Relaxed structures from a DFT study of HfI4 adsorbed on diamond(100)-(2×1), with one H on each dimer atom

They can include metastable forms and reference structures, such as a clean host or a free molecule. Learned potentials proposed many of the starting structures, and made any amorphous part.

A slab (C128H32HfI4), relaxed in r2SCAN+rVV10 with the first 64 atoms held:
165
Lattice="10.0616 0 0 0 10.0616 0 0 0 29" pbc="T T F"
H 0 0.053 5.001
H 2.515 0.054 5
H 5.031 0.055 5
H 7.546 0.054 5
H 0 2.539 5.028
H 2.516 2.54 5.028
H 5.031 2.541 5.029
H 7.546 2.54 5.028
H 0 5.085 5
H 2.516 5.085 5
H 5.031 5.085 5.001
H 7.546 5.085 5
H 0 7.57 5.028
H 2.517 7.57 5.029
H 5.031 7.57 5.028
H 7.545 7.57 5.029
C 0 0.473 6.012
C 2.515 0.473 6.011
C 5.031 0.474 6.012
C 7.546 0.473 6.011
C 0 2.096 6.029
C 2.515 2.097 6.029
C 5.031 2.097 6.03
C 7.546 2.097 6.029
C 0 5.504 6.012
C 2.515 5.504 6.012
C 5.031 5.504 6.012
C 7.546 5.504 6.012
C 0 7.127 6.03
C 2.516 7.127 6.03
C 5.031 7.127 6.029
C 7.546 7.127 6.03
C 1.258 0.11 6.818
C 3.773 0.11 6.818
C 6.288 0.11 6.818
C 8.804 0.11 6.818
C 1.258 2.446 6.843
C 3.773 2.446 6.844
C 6.289 2.446 6.844
C 8.804 2.446 6.843
C 1.258 5.141 6.818
C 3.773 5.141 6.819
C 6.288 5.141 6.819
C 8.804 5.141 6.818
C 1.258 7.477 6.843
C 3.774 7.477 6.843
C 6.288 7.477 6.843
C 8.804 7.477 6.843
C 1.258 3.808 7.638
C 3.773 3.808 7.638
C 6.289 3.808 7.638
C 8.804 3.808 7.638
C 1.258 8.839 7.638
C 3.773 8.839 7.638
C 6.288 8.839 7.638
C 8.804 8.839 7.638
C 1.258 1.258 7.823
C 3.773 1.258 7.823
C 6.288 1.258 7.823
C 8.804 1.258 7.823
C 1.258 6.289 7.823
C 3.773 6.289 7.824
C 6.288 6.289 7.824
C 8.804 6.289 7.823
C 0 3.809 8.563
C 2.515 3.809 8.563
C 5.031 3.808 8.563
C 7.546 3.809 8.563
C 0 8.84 8.563
C 2.516 8.839 8.563
C 5.031 8.84 8.563
C 7.546 8.839 8.563
C 0 1.261 8.675
C 2.516 1.261 8.675
C 5.031 1.261 8.675
C 7.546 1.261 8.675
C 0 6.292 8.675
C 2.515 6.292 8.675
C 5.031 6.292 8.676
C 7.546 6.292 8.675
C 0 2.556 9.456
C 2.515 2.556 9.457
C 5.031 2.556 9.457
C 7.546 2.556 9.457
C 0 7.587 9.456
C 2.515 7.587 9.457
C 5.031 7.587 9.457
C 7.546 7.587 9.457
C 0 0.008 9.569
C 2.516 0.008 9.569
C 5.031 0.008 9.569
C 7.546 0.008 9.569
C 0 5.039 9.569
C 2.515 5.039 9.569
C 5.031 5.039 9.569
C 7.546 5.039 9.569
C 1.258 2.558 10.307
C 3.773 2.558 10.308
C 6.289 2.558 10.309
C 8.804 2.558 10.308
C 1.258 7.59 10.307
C 3.773 7.589 10.308
C 6.288 7.589 10.309
C 8.804 7.589 10.308
C 1.258 0.009 10.494
C 3.773 0.009 10.494
C 6.288 0.009 10.495
C 8.804 0.009 10.494
C 1.258 5.04 10.494
C 3.773 5.04 10.494
C 6.289 5.04 10.495
C 8.804 5.04 10.494
C 1.258 1.371 11.288
C 3.773 1.371 11.288
C 6.288 1.371 11.29
C 8.804 1.371 11.288
C 1.258 3.706 11.313
C 3.773 3.707 11.314
C 6.288 3.707 11.314
C 8.804 3.707 11.314
C 1.258 6.402 11.287
C 3.773 6.402 11.289
C 6.289 6.402 11.289
C 8.804 6.402 11.289
C 1.258 8.738 11.313
C 3.773 8.738 11.314
C 6.289 8.738 11.314
C 8.804 8.738 11.313
C 0 1.721 12.101
C 2.516 1.721 12.101
C 5.03 1.721 12.103
C 7.547 1.721 12.103
C 0.001 3.343 12.119
C 2.515 3.343 12.119
C 5.03 3.344 12.12
C 7.546 3.344 12.12
C 0.001 6.752 12.1
C 2.515 6.752 12.101
C 5.031 6.752 12.102
C 7.546 6.752 12.102
C 0 8.375 12.12
C 2.515 8.375 12.12
C 5.031 8.375 12.12
C 7.547 8.375 12.12
H 2.518 1.278 13.102
H 5.029 1.281 13.106
H 7.548 1.281 13.106
H 10.06 1.278 13.102
H 0 3.761 13.132
H 2.515 3.761 13.132
H 5.03 3.764 13.132
H 7.547 3.763 13.133
H 0.004 6.311 13.101
H 2.511 6.31 13.102
H 5.031 6.309 13.104
H 7.546 6.309 13.104
H 0.001 8.793 13.132
H 2.515 8.793 13.132
H 5.03 8.794 13.132
H 7.547 8.794 13.132
I 3.599 5.366 15.933
I 9.287 5.49 16.004
I 1.304 1.66 16.054
Hf 1.392 4.195 16.863
I 1.445 4.259 19.521

A slab (C128H32HfI4), relaxed in r2SCAN+rVV10 with the first 64 atoms held:
165
Lattice="10.0616 0 0 0 10.0616 0 0 0 29" pbc="T T F"
H 0 0.053 5.001
H 2.515 0.054 5
H 5.031 0.055 5
H 7.546 0.054 5
H 0 2.539 5.028
H 2.516 2.54 5.028
H 5.031 2.541 5.029
H 7.546 2.54 5.028
H 0 5.085 5
H 2.516 5.085 5
H 5.031 5.085 5.001
H 7.546 5.085 5
H 0 7.57 5.028
H 2.517 7.57 5.029
H 5.031 7.57 5.028
H 7.545 7.57 5.029
C 0 0.473 6.012
C 2.515 0.473 6.011
C 5.031 0.474 6.012
C 7.546 0.473 6.011
C 0 2.096 6.029
C 2.515 2.097 6.029
C 5.031 2.097 6.03
C 7.546 2.097 6.029
C 0 5.504 6.012
C 2.515 5.504 6.012
C 5.031 5.504 6.012
C 7.546 5.504 6.012
C 0 7.127 6.03
C 2.516 7.127 6.03
C 5.031 7.127 6.029
C 7.546 7.127 6.03
C 1.258 0.11 6.818
C 3.773 0.11 6.818
C 6.288 0.11 6.818
C 8.804 0.11 6.818
C 1.258 2.446 6.843
C 3.773 2.446 6.844
C 6.289 2.446 6.844
C 8.804 2.446 6.843
C 1.258 5.141 6.818
C 3.773 5.141 6.819
C 6.288 5.141 6.819
C 8.804 5.141 6.818
C 1.258 7.477 6.843
C 3.774 7.477 6.843
C 6.288 7.477 6.843
C 8.804 7.477 6.843
C 1.258 3.808 7.638
C 3.773 3.808 7.638
C 6.289 3.808 7.638
C 8.804 3.808 7.638
C 1.258 8.839 7.638
C 3.773 8.839 7.638
C 6.288 8.839 7.638
C 8.804 8.839 7.638
C 1.258 1.258 7.823
C 3.773 1.258 7.823
C 6.288 1.258 7.823
C 8.804 1.258 7.823
C 1.258 6.289 7.823
C 3.773 6.289 7.824
C 6.288 6.289 7.824
C 8.804 6.289 7.823
C 0 3.809 8.563
C 2.515 3.809 8.563
C 5.031 3.808 8.563
C 7.546 3.809 8.563
C 0 8.839 8.563
C 2.515 8.839 8.563
C 5.031 8.839 8.563
C 7.546 8.839 8.563
C 0 1.261 8.675
C 2.515 1.261 8.675
C 5.031 1.261 8.675
C 7.546 1.261 8.675
C 0 6.292 8.675
C 2.515 6.292 8.675
C 5.031 6.292 8.675
C 7.546 6.292 8.675
C 0 2.556 9.457
C 2.515 2.556 9.457
C 5.031 2.556 9.457
C 7.546 2.556 9.457
C 0 7.587 9.457
C 2.515 7.587 9.456
C 5.031 7.587 9.456
C 7.546 7.587 9.457
C 0 0.008 9.569
C 2.515 0.008 9.569
C 5.031 0.008 9.569
C 7.546 0.008 9.569
C 0 5.039 9.569
C 2.515 5.039 9.568
C 5.031 5.039 9.569
C 7.546 5.039 9.569
C 1.258 2.558 10.308
C 3.773 2.558 10.308
C 6.289 2.558 10.308
C 8.804 2.558 10.309
C 1.258 7.589 10.308
C 3.773 7.589 10.307
C 6.289 7.589 10.308
C 8.804 7.589 10.308
C 1.258 0.009 10.494
C 3.773 0.009 10.494
C 6.289 0.009 10.494
C 8.804 0.009 10.495
C 1.258 5.04 10.494
C 3.773 5.04 10.493
C 6.288 5.04 10.494
C 8.804 5.04 10.494
C 1.258 1.371 11.288
C 3.773 1.371 11.288
C 6.289 1.371 11.288
C 8.804 1.371 11.29
C 1.258 3.707 11.313
C 3.773 3.707 11.313
C 6.288 3.707 11.313
C 8.804 3.707 11.314
C 1.258 6.402 11.288
C 3.773 6.402 11.286
C 6.288 6.402 11.288
C 8.804 6.402 11.289
C 1.258 8.737 11.313
C 3.773 8.737 11.312
C 6.288 8.737 11.313
C 8.804 8.738 11.314
C 0 1.721 12.103
C 2.515 1.721 12.101
C 5.031 1.721 12.101
C 7.546 1.721 12.103
C 0 3.344 12.12
C 2.515 3.343 12.12
C 5.031 3.343 12.12
C 7.546 3.344 12.12
C 0 6.752 12.102
C 2.516 6.751 12.1
C 5.03 6.751 12.1
C 7.546 6.752 12.102
C 0 8.374 12.12
C 2.516 8.374 12.119
C 5.03 8.374 12.119
C 7.546 8.374 12.12
H 0.002 1.28 13.105
H 2.513 1.277 13.101
H 5.033 1.277 13.101
H 7.545 1.28 13.105
H 0.001 3.763 13.132
H 2.515 3.762 13.132
H 5.031 3.762 13.132
H 7.546 3.763 13.132
H 0 6.309 13.104
H 2.519 6.308 13.1
H 5.027 6.308 13.1
H 7.546 6.309 13.104
H 0.001 8.793 13.133
H 2.516 8.794 13.131
H 5.03 8.794 13.131
H 7.545 8.793 13.133
I 3.743 0.795 15.996
I 1.56 7.093 16.041
I 5.936 7.1 16.049
Hf 3.744 8.352 16.904
I 3.739 8.384 19.564

A slab (C128H32HfI4), relaxed in r2SCAN+rVV10 with the first 64 atoms held:
165
Lattice="10.0616 0 0 0 10.0616 0 0 0 29" pbc="T T F"
H 0 0.053 5.001
H 2.515 0.054 5
H 5.031 0.055 5
H 7.546 0.054 5
H 0 2.539 5.028
H 2.516 2.54 5.028
H 5.031 2.541 5.029
H 7.546 2.54 5.028
H 0 5.085 5
H 2.516 5.085 5
H 5.031 5.085 5.001
H 7.546 5.085 5
H 0 7.57 5.028
H 2.517 7.57 5.029
H 5.031 7.57 5.028
H 7.545 7.57 5.029
C 0 0.473 6.012
C 2.515 0.473 6.011
C 5.031 0.474 6.012
C 7.546 0.473 6.011
C 0 2.096 6.029
C 2.515 2.097 6.029
C 5.031 2.097 6.03
C 7.546 2.097 6.029
C 0 5.504 6.012
C 2.515 5.504 6.012
C 5.031 5.504 6.012
C 7.546 5.504 6.012
C 0 7.127 6.03
C 2.516 7.127 6.03
C 5.031 7.127 6.029
C 7.546 7.127 6.03
C 1.258 0.11 6.818
C 3.773 0.11 6.818
C 6.288 0.11 6.818
C 8.804 0.11 6.818
C 1.258 2.446 6.843
C 3.773 2.446 6.844
C 6.289 2.446 6.844
C 8.804 2.446 6.843
C 1.258 5.141 6.818
C 3.773 5.141 6.819
C 6.288 5.141 6.819
C 8.804 5.141 6.818
C 1.258 7.477 6.843
C 3.774 7.477 6.843
C 6.288 7.477 6.843
C 8.804 7.477 6.843
C 1.258 3.808 7.638
C 3.773 3.808 7.638
C 6.289 3.808 7.638
C 8.804 3.808 7.638
C 1.258 8.839 7.638
C 3.773 8.839 7.638
C 6.288 8.839 7.638
C 8.804 8.839 7.638
C 1.258 1.258 7.823
C 3.773 1.258 7.823
C 6.288 1.258 7.823
C 8.804 1.258 7.823
C 1.258 6.289 7.823
C 3.773 6.289 7.824
C 6.288 6.289 7.824
C 8.804 6.289 7.823
C 0 3.809 8.563
C 2.515 3.809 8.563
C 5.031 3.809 8.563
C 7.546 3.809 8.563
C 0 8.839 8.563
C 2.515 8.839 8.563
C 5.031 8.839 8.564
C 7.546 8.839 8.563
C 0 1.261 8.675
C 2.515 1.261 8.675
C 5.031 1.261 8.675
C 7.546 1.261 8.675
C 0 6.292 8.675
C 2.515 6.292 8.675
C 5.031 6.292 8.676
C 7.546 6.292 8.675
C 0 2.556 9.456
C 2.515 2.556 9.456
C 5.031 2.556 9.456
C 7.546 2.556 9.456
C 0 7.587 9.457
C 2.515 7.587 9.457
C 5.031 7.587 9.457
C 7.546 7.587 9.457
C 0 0.009 9.569
C 2.515 0.008 9.569
C 5.031 0.008 9.569
C 7.546 0.008 9.569
C 0 5.039 9.569
C 2.515 5.04 9.569
C 5.031 5.039 9.569
C 7.546 5.039 9.569
C 1.258 2.558 10.307
C 3.773 2.558 10.307
C 6.289 2.558 10.307
C 8.804 2.558 10.307
C 1.258 7.589 10.309
C 3.773 7.589 10.309
C 6.289 7.589 10.309
C 8.804 7.589 10.309
C 1.258 0.009 10.494
C 3.773 0.009 10.494
C 6.289 0.009 10.494
C 8.804 0.009 10.494
C 1.258 5.04 10.494
C 3.773 5.04 10.494
C 6.289 5.04 10.494
C 8.804 5.04 10.494
C 1.258 1.371 11.288
C 3.773 1.371 11.289
C 6.288 1.372 11.288
C 8.804 1.371 11.289
C 1.258 3.707 11.312
C 3.773 3.707 11.312
C 6.288 3.707 11.312
C 8.804 3.707 11.312
C 1.258 6.402 11.29
C 3.773 6.402 11.29
C 6.289 6.402 11.29
C 8.804 6.402 11.29
C 1.258 8.738 11.313
C 3.773 8.738 11.314
C 6.289 8.738 11.314
C 8.804 8.738 11.313
C 0.001 1.722 12.1
C 2.515 1.722 12.102
C 5.031 1.722 12.1
C 7.546 1.722 12.102
C 0.001 3.344 12.117
C 2.515 3.345 12.119
C 5.031 3.344 12.117
C 7.546 3.344 12.119
C 0 6.752 12.102
C 2.515 6.752 12.103
C 5.031 6.752 12.104
C 7.546 6.752 12.104
C 0 8.375 12.119
C 2.515 8.376 12.12
C 5.031 8.376 12.121
C 7.546 8.376 12.12
H 0.002 1.282 13.102
H 2.515 1.281 13.105
H 5.032 1.278 13.101
H 7.544 1.278 13.104
H 0.002 3.763 13.128
H 2.515 3.764 13.131
H 5.032 3.766 13.127
H 7.544 3.767 13.129
H 0 6.311 13.105
H 2.515 6.311 13.106
H 5.032 6.311 13.106
H 7.547 6.311 13.106
H 0 8.796 13.131
H 2.515 8.796 13.132
H 5.032 8.796 13.132
H 7.547 8.796 13.132
I 9.136 0.327 15.977
I 9.084 4.718 15.997
I 5.357 2.475 16.081
Hf 7.893 2.504 16.886
I 7.964 2.492 19.545
